Relaxed point defects in WNiPt (Ama2)

Each is one defect in a periodic cell, named by the atoms that it adds and removes. Nearby atoms may have rearranged, and its site needn't be the most stable one. Unless it was free, the lattice is the bulk crystal's, which may come from another functional.

One Ni vacancy (Ni15Pt16W16), relaxed in r2SCAN:
47
Lattice="0 4.6621 8.0361 0 4.6621 -8.0361 -8.8007 -4.6621 0" pbc="T T T"
Pt -4.424 2.311 -6.616
Ni -2.2 3.063 -5.282
Ni -0.005 4.662 -5.303
W -6.601 -0.655 -4.027
W -8.796 2.321 -4.031
W -4.405 2.321 -4.031
W -2.206 5.336 -4.007
Pt -6.601 1.653 -2.654
Pt -4.397 0.003 -2.623
Pt -2.217 3.015 -2.612
Pt -4.408 4.665 -2.62
Pt -0.003 4.665 -2.623
Ni -6.601 -0.715 -1.268
Ni -2.199 0.732 -1.264
Ni -8.798 2.329 -1.273
Ni -4.403 2.329 -1.273
Ni -0.014 2.335 -1.28
Ni -6.601 3.924 -1.268
Ni -2.202 5.394 -1.264
W -8.79 -4.655 -0.001
W -6.601 -2.991 -0.001
W -8.795 -0.007 -0.004
W -4.406 -0.007 -0.004
W -6.601 1.661 0.008
W -2.197 3.004 0.013
W -4.411 4.669 -0.001
W -2.204 7.666 0.013
Pt -8.777 -2.351 1.42
Pt -6.601 -0.702 1.429
Pt -2.204 0.689 1.413
Pt -8.791 2.334 1.402
Pt -4.41 2.334 1.402
Pt -6.601 4.009 1.426
Pt -2.196 5.351 1.413
Ni -8.798 -0.003 2.738
Ni -4.403 -0.003 2.738
Ni -4.395 4.662 2.733
Ni -6.601 1.599 2.752
Ni -2.2 3.063 2.754
W -6.601 -0.662 4.025
W -8.797 2.335 4.011
W -4.404 2.335 4.011
W -2.194 5.336 4.029
Pt -8.793 0.003 5.416
Pt -6.601 1.664 5.429
Pt -2.184 3.015 5.424
Ni -4.387 2.335 6.756
